Relaxed point defects in Al2CO (R-3m)

Each is one defect in a periodic cell, named by the atoms that it adds and removes. Nearby atoms may have rearranged, and its site needn't be the most stable one. Unless it was free, the lattice is the bulk crystal's, which may come from another functional.

Cu in place of one Al atom (Al47C24CuO24, charge -4), loosely relaxed in r2SCAN:
96
Lattice="-9.1875 -5.3044 0 -9.1875 5.3044 0 3.0625 -3.5363 -9.7519" pbc="T T T"
Al -7.673 -6.198 -9.747
Al -4.602 -6.164 -9.722
Al -1.542 -6.189 -9.744
Al -0.018 -3.551 -9.748
Al -12.267 -3.529 -9.733
Al -9.198 -3.54 -9.747
Al -6.122 -3.53 -9.746
Al -3.071 -3.525 -9.749
Al -7.672 -0.891 -9.73
Al -4.606 -0.874 -9.739
Al -1.546 -0.879 -9.747
O -9.193 -5.279 -8.818
O -3.075 -5.273 -8.799
O -10.725 -2.664 -8.818
O -7.672 -2.654 -8.821
O -4.565 -2.65 -8.8
O -1.57 -2.676 -8.82
O -13.548 -2.494 -8.791
O 1.266 -2.53 -8.821
O -6.138 -0.292 -8.789
O -2.988 -0.042 -8.756
O -6.092 -5.155 -8.744
O -9.312 -0.073 -8.727
Al -1.541 -2.667 -6.952
Al 1.521 -2.651 -7.021
Al -13.777 -2.634 -6.986
Al -7.66 -2.626 -6.951
Al -6.13 -0.017 -6.987
Al -9.182 -5.303 -6.941
Al -6.112 -5.275 -6.927
Al -3.076 -5.301 -6.923
Al -10.734 -2.642 -6.95
Al -4.588 -2.636 -6.922
Al -9.218 -0.018 -6.901
Al -3.06 -0.011 -6.927
C -7.629 -6.197 -6.226
C -12.256 -3.537 -6.161
C -9.193 -3.506 -6.225
C -1.537 -0.905 -6.206
C -9.191 1.765 -6.163
C -6.13 1.768 -6.211
C -6.13 -3.505 -6.145
C -3.068 -3.535 -6.14
C -13.787 -0.875 -6.133
C -10.749 -0.89 -6.124
C -7.664 -0.873 -6.137
C -4.597 -0.874 -6.137
Al -10.707 -4.429 -4.883
Al -7.674 -4.418 -4.887
Al -12.261 -1.774 -4.861
Al -6.131 -1.76 -4.862
Al 0.001 -1.755 -4.904
Al -15.349 -1.75 -4.874
Al -7.658 0.897 -4.89
Al -4.595 0.89 -4.888
Al -4.601 -4.413 -4.843
Al -9.195 -1.808 -4.83
Al -3.025 -1.746 -4.825
Al -10.724 0.893 -4.845
C -9.179 -5.305 -3.897
C -6.147 -5.298 -3.577
C -13.792 -2.65 -3.589
C -10.717 -2.668 -3.578
C -7.679 -2.664 -3.572
C -4.592 -2.647 -3.564
C -1.526 -2.636 -3.574
C -12.258 0.003 -3.558
C -9.197 -0.006 -3.57
C -6.127 0.004 -3.58
C -3.043 -0.004 -3.581
C -7.663 2.665 -3.597
Al -12.249 -3.547 -2.806
Al -6.143 -3.532 -2.798
Al -13.806 -0.88 -2.789
Al -10.725 -0.898 -2.782
Al -7.663 -0.889 -2.79
Al -4.582 -0.872 -2.789
Al -12.242 1.782 -2.773
Al -9.187 1.78 -2.806
Al -6.138 1.78 -2.798
Al -9.206 -3.654 -2.715
Al -16.944 -0.832 -2.746
Al -1.426 -0.819 -2.7
O -12.345 -3.486 -0.955
O -2.046 -1.195 -0.961
O -16.42 -1.123 -0.962
O -9.176 1.688 -0.951
Cu -9.204 -5.291 -0.902
O -6.071 -3.483 -0.945
O -9.183 -2.99 -0.945
O -13.733 -0.883 -0.915
O -4.676 -0.878 -0.913
O -10.758 -0.828 -0.91
O -7.617 -0.808 -0.918
O -12.298 1.694 -0.905
O -6.104 1.726 -0.919

Cu in place of one Al atom (Al47C24CuO24, charge -3, atomic moments summing to 0.6 μB), loosely relaxed in r2SCAN:
96
Lattice="-9.1875 -5.3044 0 -9.1875 5.3044 0 3.0625 -3.5363 -9.7519" pbc="T T T"
Al -7.669 -6.186 -9.727
Al -4.596 -6.182 -9.726
Al -1.535 -6.183 -9.745
Al -12.266 -3.529 -9.733
Al -9.196 -3.533 -9.742
Al -6.13 -3.535 -9.745
Al -3.069 -3.531 -9.747
Al -0.004 -3.531 -9.734
Al -7.657 -0.885 -9.726
Al -4.608 -0.883 -9.73
Al -1.545 -0.879 -9.744
O -9.201 -5.271 -8.812
O -3.065 -5.27 -8.81
O -6.126 -5.192 -8.755
O -10.702 -2.661 -8.815
O -7.682 -2.664 -8.813
O -4.575 -2.663 -8.811
O -1.569 -2.663 -8.816
O -13.535 -2.499 -8.793
O 1.264 -2.504 -8.798
O -6.132 -0.295 -8.789
O -9.28 -0.045 -8.755
O -2.994 -0.042 -8.764
Al -13.775 -2.641 -6.995
Al 1.515 -2.641 -7.002
Al -6.131 -0.014 -6.992
Al -9.189 -5.3 -6.935
Al -6.125 -5.282 -6.923
Al -3.076 -5.303 -6.938
Al -10.731 -2.65 -6.945
Al -1.539 -2.657 -6.945
Al -7.663 -2.636 -6.942
Al -4.596 -2.643 -6.937
Al -9.212 -0.005 -6.919
Al -3.058 -0.008 -6.927
C -7.651 -6.184 -6.169
C -12.257 -3.537 -6.157
C -9.194 -3.521 -6.171
C -3.07 -3.535 -6.151
C -1.531 -0.892 -6.164
C -9.195 1.77 -6.157
C -6.132 1.772 -6.219
C -6.131 -3.513 -6.147
C -13.79 -0.88 -6.146
C -10.741 -0.888 -6.142
C -7.668 -0.873 -6.147
C -4.597 -0.878 -6.148
Al -10.728 -4.414 -4.862
Al -7.663 -4.414 -4.861
Al -4.6 -4.421 -4.858
Al -15.328 -1.766 -4.89
Al -12.259 -1.773 -4.873
Al -6.136 -1.76 -4.875
Al -3.061 -1.765 -4.853
Al -0.003 -1.773 -4.879
Al -10.727 0.89 -4.859
Al -7.659 0.895 -4.898
Al -4.601 0.886 -4.897
Al -9.194 -1.779 -4.847
C -9.192 -5.31 -3.718
C -6.131 -5.295 -3.586
C -13.797 -2.65 -3.593
C -10.727 -2.658 -3.581
C -7.662 -2.654 -3.58
C -1.535 -2.655 -3.581
C -4.592 -2.649 -3.575
C -12.257 0 -3.57
C -9.199 -0.011 -3.578
C -6.132 0 -3.59
C -3.067 0.001 -3.587
C -7.666 2.651 -3.6
Al -12.262 -3.538 -2.803
Al -6.131 -3.531 -2.796
Al -16.86 -0.873 -2.771
Al -13.798 -0.881 -2.792
Al -10.728 -0.892 -2.784
Al -7.664 -0.884 -2.791
Al -4.595 -0.876 -2.793
Al -1.522 -0.873 -2.76
Al -12.251 1.772 -2.78
Al -9.191 1.763 -2.805
Al -6.139 1.771 -2.8
Al -9.194 -3.559 -2.745
O -12.337 -3.488 -0.953
O -16.493 -1.098 -0.958
O -1.904 -1.103 -0.951
O -9.188 1.691 -0.953
Cu -9.198 -5.293 -0.918
O -6.06 -3.488 -0.948
O -9.194 -3.081 -0.944
O -13.748 -0.877 -0.916
O -4.646 -0.875 -0.917
O -10.757 -0.838 -0.911
O -7.63 -0.834 -0.917
O -12.275 1.729 -0.909
O -6.114 1.73 -0.92

Cu in place of one Al atom (Al47C24CuO24, atomic moments summing to 1.3 μB), relaxed in r2SCAN:
96
Lattice="-9.1875 -5.3044 0 -9.1875 5.3044 0 3.0625 -3.5363 -9.7519" pbc="T T T"
Al -12.25 -3.533 -9.746
Al -6.127 -3.538 -9.746
Al -3.064 -3.514 -9.736
Al -0.001 -3.536 -9.746
Al -4.577 -0.894 -9.733
Al -1.553 -0.893 -9.735
O -9.193 -5.301 -8.836
O -6.133 -5.309 -8.841
O -3.06 -5.303 -8.836
O -7.666 -2.66 -8.838
O -4.65 -2.689 -8.799
O -1.482 -2.682 -8.8
O 1.537 -2.655 -8.841
O -13.783 -2.643 -8.84
O -10.714 -2.641 -8.839
O -9.183 -0.006 -8.842
O -6.127 0 -8.837
O -3.063 0.066 -8.801
Al -9.196 -5.298 -6.955
Al -6.13 -5.306 -6.956
Al -3.059 -5.297 -6.955
Al -7.66 -2.657 -6.956
Al -13.781 -2.645 -6.959
Al -10.715 -2.645 -6.957
Al 1.53 -2.649 -6.959
Al -9.184 0.004 -6.957
Al -6.125 0.001 -6.958
Al -4.602 -2.66 -6.944
Al -1.53 -2.653 -6.944
Al -3.066 0.016 -6.944
C -7.664 -6.182 -6.188
C -12.247 -3.521 -6.176
C -9.191 -3.531 -6.167
C -6.133 -3.541 -6.16
C -3.065 -3.533 -6.162
C -13.781 -0.874 -6.187
C -10.715 -0.877 -6.174
C -7.657 -0.886 -6.186
C -4.593 -0.884 -6.181
C -1.537 -0.879 -6.168
C -9.187 1.769 -6.177
C -6.124 1.772 -6.182
Al -10.728 -4.412 -4.887
Al -7.655 -4.431 -4.889
Al -4.598 -4.434 -4.887
Al -15.315 -1.786 -4.884
Al -12.246 -1.765 -4.912
Al -9.181 -1.759 -4.889
Al -6.129 -1.772 -4.913
Al -3.071 -1.76 -4.888
Al -0.004 -1.763 -4.907
Al -10.709 0.887 -4.887
Al -7.647 0.898 -4.883
Al -4.61 0.898 -4.88
C -9.18 -5.312 -3.587
C -6.126 -5.31 -3.587
C -10.728 -2.661 -3.587
C -1.523 -2.661 -3.586
C -13.763 -2.648 -3.646
C -7.656 -2.641 -3.585
C -4.595 -2.641 -3.585
C -12.259 -0.01 -3.586
C -9.19 -0.002 -3.589
C -6.125 -0.013 -3.643
C -3.062 -0.002 -3.592
C -7.681 2.66 -3.648
Al -12.271 -3.544 -2.797
Al -9.187 -3.54 -2.805
Al -6.125 -3.536 -2.806
Al -16.832 -0.904 -2.797
Al -13.796 -0.905 -2.797
Al -10.723 -0.89 -2.807
Al -7.652 -0.863 -2.798
Al -4.599 -0.863 -2.798
Al -1.527 -0.889 -2.807
Al -12.25 1.763 -2.806
Al -9.167 1.762 -2.796
Cu -6.131 1.776 -2.812
O -12.256 -3.536 -0.92
O -9.187 -3.535 -0.928
O -6.124 -3.531 -0.925
O -16.842 -0.885 -0.92
O -13.785 -0.884 -0.92
O -10.723 -0.887 -0.925
O -7.655 -0.88 -0.921
O -4.594 -0.876 -0.921
O -1.529 -0.884 -0.925
O -12.248 1.769 -0.928
O -9.185 1.765 -0.918
O -6.129 1.77 -0.716
Al -9.184 -5.307 -0.008
Al -10.727 -2.655 -0.005
Al -7.656 -2.645 -0.004
Al -4.593 -2.645 -0.006
Al -12.256 -0.002 -0.008
Al -10.714 2.649 -0.005

Cu in place of one Al atom (Al47C24CuO24, charge +2), loosely relaxed in r2SCAN:
96
Lattice="-9.1875 -5.3044 0 -9.1875 5.3044 0 3.0625 -3.5363 -9.7519" pbc="T T T"
Al -12.25 -3.533 -9.741
Al -6.128 -3.538 -9.741
Al -3.063 -3.51 -9.733
Al 0 -3.536 -9.742
Al -4.575 -0.896 -9.73
Al -1.554 -0.894 -9.729
O -9.19 -5.304 -8.833
O -6.134 -5.311 -8.838
O -3.063 -5.303 -8.834
O -7.668 -2.658 -8.837
O -4.646 -2.683 -8.798
O -1.487 -2.68 -8.799
O 1.539 -2.655 -8.84
O -13.784 -2.642 -8.839
O -10.717 -2.643 -8.836
O -9.182 -0.007 -8.84
O -6.127 0.002 -8.836
O -3.064 0.06 -8.799
Al -9.197 -5.299 -6.969
Al -6.131 -5.308 -6.973
Al -3.061 -5.295 -6.969
Al -7.662 -2.654 -6.971
Al -4.605 -2.658 -6.957
Al -1.532 -2.65 -6.957
Al -13.782 -2.644 -6.977
Al -10.716 -2.643 -6.971
Al 1.527 -2.648 -6.977
Al -9.184 0.008 -6.974
Al -6.126 0.006 -6.975
Al -3.069 0.018 -6.958
C -7.663 -6.185 -6.174
C -12.249 -3.519 -6.17
C -9.19 -3.532 -6.165
C -6.136 -3.545 -6.164
C -3.067 -3.532 -6.159
C -13.783 -0.878 -6.173
C -10.714 -0.874 -6.176
C -7.656 -0.882 -6.177
C -4.598 -0.881 -6.173
C -1.54 -0.876 -6.169
C -9.187 1.772 -6.169
C -6.126 1.777 -6.168
Al -10.724 -4.415 -4.9
Al -7.654 -4.432 -4.9
Al -4.6 -4.435 -4.899
Al -15.314 -1.771 -4.904
Al -12.229 -1.761 -4.929
Al -9.182 -1.759 -4.904
Al -6.128 -1.789 -4.938
Al -3.071 -1.759 -4.9
Al -0.018 -1.758 -4.924
Al -10.712 0.886 -4.9
Al -7.662 0.888 -4.91
Al -4.593 0.888 -4.908
C -9.17 -5.321 -3.589
C -6.124 -5.314 -3.592
C -13.778 -2.672 -3.62
C -10.729 -2.665 -3.592
C -1.52 -2.665 -3.591
C -7.649 -2.625 -3.591
C -4.599 -2.627 -3.591
C -12.267 -0.021 -3.589
C -9.189 -0.001 -3.6
C -6.123 0.028 -3.613
C -3.06 0 -3.602
C -7.664 2.64 -3.622
Al -12.257 -3.554 -2.769
Al -9.179 -3.542 -2.792
Al -6.124 -3.538 -2.792
Al -16.823 -0.903 -2.769
Al -13.802 -0.907 -2.77
Al -10.723 -0.893 -2.792
Al -7.66 -0.857 -2.771
Al -4.587 -0.86 -2.772
Al -1.523 -0.892 -2.793
Al -12.255 1.758 -2.792
Al -9.178 1.752 -2.77
Cu -6.131 1.789 -2.81
O -12.251 -3.54 -0.916
O -9.185 -3.536 -0.931
O -6.125 -3.533 -0.927
O -16.84 -0.885 -0.915
O -13.787 -0.886 -0.916
O -10.722 -0.886 -0.927
O -7.659 -0.876 -0.918
O -4.591 -0.876 -0.918
O -1.529 -0.885 -0.928
O -12.252 1.767 -0.931
O -9.188 1.765 -0.915
O -6.127 1.772 -0.728
Al -9.184 -5.306 -0.007
Al -10.725 -2.654 -0.004
Al -7.656 -2.644 -0.005
Al -4.595 -2.646 -0.004
Al -12.257 -0.003 -0.004
Al -10.717 2.649 -0.004

Cu in place of one Al atom (Al47C24CuO24, charge +1, atomic moments summing to 0.7 μB), relaxed in r2SCAN:
96
Lattice="-9.1875 -5.3044 0 -9.1875 5.3044 0 3.0625 -3.5363 -9.7519" pbc="T T T"
Al -12.251 -3.536 -9.748
Al -6.129 -3.541 -9.747
Al -3.065 -3.515 -9.742
Al -0.002 -3.54 -9.747
Al -4.574 -0.898 -9.739
Al -1.556 -0.897 -9.741
O -9.194 -5.304 -8.841
O -6.135 -5.311 -8.844
O -3.062 -5.303 -8.84
O -7.667 -2.662 -8.842
O -4.65 -2.689 -8.804
O -1.484 -2.684 -8.805
O 1.536 -2.658 -8.845
O -13.786 -2.643 -8.844
O -10.718 -2.643 -8.842
O -9.183 -0.008 -8.844
O -6.127 -0.003 -8.842
O -3.065 0.063 -8.806
Al -9.199 -5.291 -6.969
Al -6.133 -5.297 -6.969
Al -3.063 -5.289 -6.968
Al -7.664 -2.651 -6.968
Al -4.606 -2.654 -6.956
Al -13.785 -2.638 -6.972
Al -10.72 -2.637 -6.968
Al -1.534 -2.644 -6.956
Al 1.525 -2.642 -6.973
Al -9.185 0.012 -6.97
Al -6.129 0.009 -6.972
Al -3.073 0.023 -6.957
C -7.666 -6.177 -6.189
C -12.252 -3.516 -6.175
C -9.196 -3.526 -6.17
C -6.136 -3.534 -6.162
C -3.066 -3.527 -6.165
C -13.785 -0.869 -6.188
C -10.717 -0.868 -6.179
C -7.66 -0.881 -6.186
C -4.6 -0.879 -6.181
C -1.541 -0.869 -6.176
C -9.19 1.776 -6.176
C -6.129 1.778 -6.18
Al -10.733 -4.411 -4.896
Al -7.659 -4.427 -4.9
Al -4.597 -4.431 -4.898
Al -15.317 -1.771 -4.905
Al -12.245 -1.758 -4.926
Al -9.184 -1.758 -4.902
Al -6.133 -1.771 -4.922
Al -3.075 -1.757 -4.903
Al -0.012 -1.754 -4.924
Al -10.71 0.888 -4.896
Al -7.655 0.893 -4.901
Al -4.609 0.893 -4.896
C -9.178 -5.324 -3.594
C -6.124 -5.321 -3.595
C -13.774 -2.664 -3.639
C -10.736 -2.672 -3.594
C -7.657 -2.65 -3.591
C -1.514 -2.67 -3.595
C -4.592 -2.649 -3.592
C -12.258 -0.022 -3.593
C -9.186 -0.015 -3.599
C -6.126 -0.019 -3.637
C -3.064 -0.015 -3.602
C -7.666 2.644 -3.64
Al -12.27 -3.564 -2.788
Al -9.187 -3.554 -2.8
Al -6.123 -3.55 -2.801
Al -16.827 -0.916 -2.789
Al -13.793 -0.917 -2.79
Al -10.721 -0.903 -2.802
Al -7.653 -0.88 -2.788
Al -4.594 -0.879 -2.789
Al -1.525 -0.901 -2.804
Al -12.245 1.749 -2.802
Al -9.164 1.742 -2.788
Cu -6.127 1.757 -2.829
O -12.255 -3.544 -0.923
O -9.189 -3.54 -0.932
O -6.125 -3.536 -0.929
O -16.842 -0.888 -0.924
O -13.787 -0.888 -0.925
O -10.724 -0.892 -0.929
O -7.659 -0.884 -0.923
O -4.592 -0.882 -0.924
O -1.529 -0.89 -0.93
O -12.248 1.764 -0.933
O -9.185 1.759 -0.923
O -6.128 1.766 -0.73
Al -10.728 -2.657 -0.008
Al -7.657 -2.647 -0.007
Al -4.595 -2.648 -0.008
Al -12.258 -0.006 -0.011
Al -10.715 2.645 -0.008
Al -9.184 5.298 -0.012

Ni in place of one Al atom (Al47C24NiO24, charge -3), loosely relaxed in r2SCAN:
96
Lattice="-9.1875 -5.3044 0 -9.1875 5.3044 0 3.0625 -3.5363 -9.7519" pbc="T T T"
O -9.208 -5.27 -8.839
O -3.046 -5.272 -8.847
O -6.129 -5.234 -8.807
O -10.68 -2.655 -8.84
O -7.678 -2.683 -8.838
O -4.574 -2.681 -8.845
O -1.571 -2.65 -8.842
O -13.482 -2.474 -8.839
O 1.222 -2.468 -8.832
O -6.123 -0.34 -8.841
O -9.248 -0.032 -8.808
O -3.003 -0.033 -8.805
Ni -6.12 1.751 -8.281
Al -9.189 -5.298 -6.962
Al -6.129 -5.305 -6.957
Al -3.061 -5.298 -6.975
Al -10.717 -2.654 -6.965
Al -7.657 -2.658 -6.964
Al -4.589 -2.652 -6.971
Al -13.743 -2.622 -6.987
Al -1.528 -2.648 -6.966
Al 1.488 -2.623 -6.985
Al -6.126 -0.053 -6.979
Al -9.18 0.004 -6.96
Al -3.067 0.01 -6.955
C -7.665 -6.169 -6.152
C -12.24 -3.529 -6.163
C -9.188 -3.534 -6.171
C -6.121 -3.527 -6.181
C -3.059 -3.533 -6.186
C -13.775 -0.865 -6.167
C -10.724 -0.883 -6.186
C -7.666 -0.898 -6.16
C -4.583 -0.895 -6.162
C -1.526 -0.881 -6.172
C -9.201 1.767 -6.162
C -6.127 1.772 -6.147
Al -10.72 -4.416 -4.873
Al -7.664 -4.427 -4.868
Al -4.588 -4.424 -4.901
Al -15.319 -1.762 -4.897
Al -12.244 -1.761 -4.892
Al -9.184 -1.772 -4.887
Al -6.125 -1.777 -4.887
Al -3.06 -1.762 -4.888
Al -0.004 -1.759 -4.863
Al -10.717 0.889 -4.901
Al -7.655 0.886 -4.907
Al -4.597 0.885 -4.908
C -6.123 -5.298 -3.611
C -10.727 -2.652 -3.609
C -7.649 -2.659 -3.606
C -1.528 -2.653 -3.608
C -13.799 -2.645 -3.611
C -4.58 -2.649 -3.607
C -12.247 0.002 -3.598
C -9.191 -0.018 -3.609
C -6.126 -0.002 -3.597
C -3.064 0.005 -3.61
C -7.659 2.649 -3.609
C -9.191 -5.302 -3.547
Al -12.269 -3.528 -2.838
Al -9.191 -3.516 -2.768
Al -6.11 -3.531 -2.832
Al -16.828 -0.89 -2.771
Al -13.786 -0.878 -2.82
Al -10.721 -0.889 -2.814
Al -7.657 -0.889 -2.819
Al -4.59 -0.877 -2.819
Al -1.549 -0.889 -2.767
Al -12.242 1.771 -2.815
Al -9.187 1.751 -2.838
Al -6.133 1.767 -2.817
O -12.327 -3.488 -0.996
O -6.046 -3.492 -0.994
O -9.19 -3.224 -0.984
O -16.569 -1.036 -0.986
O -1.802 -1.034 -0.983
O -9.193 1.682 -0.998
O -13.749 -0.875 -0.947
O -10.742 -0.859 -0.943
O -7.638 -0.86 -0.945
O -4.624 -0.873 -0.946
O -12.255 1.742 -0.943
O -6.118 1.743 -0.945
Al -10.702 -2.666 -0.035
Al -7.679 -2.666 -0.036
Al -4.593 -2.65 -0.015
Al -13.78 -2.65 -0.014
Al -15.336 -0.002 -0.035
Al -12.25 0.001 -0.012
Al -9.19 0.006 -0.013
Al -6.127 0.002 -0.015
Al -3.037 -0.005 -0.03
Al -10.71 2.68 -0.037
Al -7.658 2.684 -0.032

Ni in place of one Al atom (Al47C24NiO24, charge -2, atomic moments summing to 1 μB), relaxed in r2SCAN:
96
Lattice="-9.1875 -5.3044 0 -9.1875 5.3044 0 3.0625 -3.5363 -9.7519" pbc="T T T"
Al -9.196 -3.535 -9.75
Al -7.641 -0.899 -9.733
Al -4.603 -0.899 -9.736
O -9.203 -5.284 -8.825
O -3.052 -5.283 -8.835
O -6.13 -5.222 -8.788
O -10.71 -2.658 -8.826
O -7.689 -2.687 -8.822
O -4.558 -2.684 -8.825
O -1.542 -2.652 -8.827
O -13.617 -2.521 -8.831
O 1.359 -2.517 -8.827
O -6.121 -0.393 -8.755
O -9.233 -0.027 -8.798
O -3.016 -0.03 -8.793
Al -3.068 -5.301 -6.958
Al -13.782 -2.64 -6.996
Al 1.522 -2.639 -6.99
Al -6.124 -0.031 -6.981
Al -9.184 -5.301 -6.943
Al -6.127 -5.283 -6.935
Al -10.724 -2.657 -6.946
Al -7.658 -2.649 -6.945
Al -4.585 -2.643 -6.948
Al -1.525 -2.65 -6.946
Al -9.195 -0.005 -6.942
Al -3.053 -0.003 -6.934
C -7.654 -6.18 -6.154
C -12.26 -3.534 -6.172
C -9.19 -3.535 -6.159
C -6.119 -3.517 -6.159
C -3.057 -3.535 -6.167
C -13.785 -0.875 -6.166
C -10.73 -0.884 -6.17
C -7.665 -0.883 -6.152
C -9.185 1.768 -6.168
C -6.129 1.764 -6.211
C -4.583 -0.882 -6.144
C -1.521 -0.884 -6.15
Al -10.715 -4.42 -4.853
Al -7.659 -4.417 -4.852
Al -4.588 -4.414 -4.875
Al -15.319 -1.766 -4.89
Al -12.257 -1.771 -4.892
Al -9.187 -1.767 -4.874
Al -6.126 -1.766 -4.878
Al -3.056 -1.762 -4.862
Al 0.006 -1.765 -4.864
Al -10.723 0.883 -4.879
Al -7.654 0.884 -4.902
Al -4.6 0.887 -4.899
C -6.128 -5.299 -3.585
C -10.731 -2.651 -3.608
C -7.648 -2.65 -3.6
C -1.527 -2.656 -3.587
C -13.792 -2.648 -3.603
C -4.583 -2.648 -3.583
C -12.254 0.002 -3.587
C -9.194 -0.016 -3.594
C -6.124 0.001 -3.593
C -3.055 0 -3.581
C -7.659 2.649 -3.6
C -9.185 -5.295 -3.542
Al -12.26 -3.53 -2.819
Al -9.19 -3.501 -2.771
Al -6.118 -3.527 -2.81
Al -16.835 -0.892 -2.765
Al -13.787 -0.881 -2.808
Al -10.727 -0.89 -2.804
Al -7.655 -0.884 -2.807
Al -4.591 -0.876 -2.805
Al -1.533 -0.892 -2.758
Al -12.245 1.769 -2.797
Al -9.185 1.75 -2.819
Al -6.129 1.768 -2.811
O -12.298 -3.502 -0.96
O -6.08 -3.505 -0.955
O -9.192 -3.14 -0.997
O -9.184 1.69 -0.965
O -16.672 -1.015 -0.928
O -1.696 -1.012 -0.922
O -13.771 -0.881 -0.927
O -4.605 -0.875 -0.925
O -10.756 -0.848 -0.927
O -7.624 -0.846 -0.931
O -12.26 1.751 -0.92
O -6.11 1.752 -0.929
Ni -9.188 -5.303 0
Al -13.782 -2.65 0
Al -4.593 -2.651 0
Al -10.71 -2.634 -0.018
Al -7.671 -2.634 -0.02
Al -15.337 0.001 -0.001
Al -9.188 0.002 -0.001
Al -6.118 0.004 -0.002
Al -3.039 0.002 -0.001

Ni in place of one Al atom (Al47C24NiO24, charge -1, atomic moments summing to 1.8 μB), relaxed in r2SCAN:
96
Lattice="-9.1875 -5.3044 0 -9.1875 5.3044 0 3.0625 -3.5363 -9.7519" pbc="T T T"
Al -12.254 -3.544 -9.75
Al -6.115 -3.535 -9.75
Al -3.057 -3.54 -9.749
Al -4.59 -0.888 -9.747
Al -1.53 -0.883 -9.745
O -9.173 -5.29 -8.844
O -6.119 -5.306 -8.837
O -3.061 -5.326 -8.846
O -13.79 -2.662 -8.833
O -10.718 -2.659 -8.836
O -7.652 -2.651 -8.836
O -4.586 -2.658 -8.835
O -1.528 -2.655 -8.838
O 1.528 -2.649 -8.837
O -9.192 -0.001 -8.839
O -6.14 0.005 -8.845
O -3.062 -0.003 -8.837
Al -9.165 -5.29 -6.956
Al -3.058 -5.329 -6.956
Al -6.15 0.011 -6.955
Al -6.111 -5.301 -6.941
Al -13.786 -2.663 -6.941
Al -10.716 -2.664 -6.942
Al -7.648 -2.645 -6.942
Al -4.57 -2.641 -6.926
Al -1.547 -2.641 -6.928
Al 1.524 -2.644 -6.943
Al -9.198 0.003 -6.945
Al -3.062 -0.024 -6.925
C -7.646 -6.181 -6.173
C -3.059 -3.577 -6.205
C -12.251 -3.541 -6.169
C -9.178 -3.529 -6.169
C -6.119 -3.532 -6.169
C -13.777 -0.892 -6.171
C -10.716 -0.896 -6.169
C -7.669 -0.878 -6.17
C -4.631 -0.862 -6.206
C -1.493 -0.863 -6.206
C -9.189 1.772 -6.168
C -6.136 1.773 -6.171
Al -10.736 -4.448 -4.879
Al -7.654 -4.422 -4.879
Al -4.575 -4.396 -4.881
Al -15.312 -1.77 -4.881
Al -12.249 -1.77 -4.878
Al -9.187 -1.771 -4.878
Al -6.094 -1.77 -4.88
Ni -3.061 -1.77 -4.879
Al -0.028 -1.77 -4.879
Al -10.731 0.908 -4.882
Al -7.655 0.882 -4.878
Al -4.581 0.857 -4.876
C -9.193 -5.312 -3.591
C -6.132 -5.315 -3.59
C -7.666 -2.663 -3.586
C -4.63 -2.677 -3.553
C -1.491 -2.678 -3.553
C -13.783 -2.644 -3.589
C -10.721 -2.648 -3.587
C -12.249 0.003 -3.589
C -9.177 -0.009 -3.587
C -6.12 -0.009 -3.59
C -3.064 0.039 -3.554
C -7.642 2.644 -3.588
Al -6.146 -3.554 -2.804
Al -12.254 -3.514 -2.801
Al -9.199 -3.543 -2.817
Al -16.851 -0.894 -2.816
Al -13.782 -0.876 -2.814
Al -10.715 -0.877 -2.818
Al -7.648 -0.896 -2.815
Al -4.574 -0.898 -2.83
Al -1.553 -0.898 -2.834
Al -12.248 1.79 -2.833
Al -9.161 1.753 -2.803
Al -6.113 1.759 -2.814
O -6.138 -3.553 -0.915
O -12.25 -3.518 -0.911
O -9.191 -3.538 -0.922
O -16.847 -0.888 -0.923
O -13.78 -0.881 -0.92
O -10.709 -0.878 -0.926
O -7.651 -0.89 -0.921
O -4.595 -0.886 -0.92
O -1.537 -0.881 -0.925
O -12.248 1.769 -0.921
O -9.171 1.76 -0.913
O -6.12 1.765 -0.921
Al -7.656 -2.66 -0.003
Al -4.594 -2.658 -0.013
Al -10.717 -2.647 -0.003
Al -12.244 0.005 -0.008
Al -3.066 0.001 -0.009
Al -0.009 -0.004 -0.008
Al -10.72 2.654 -0.013
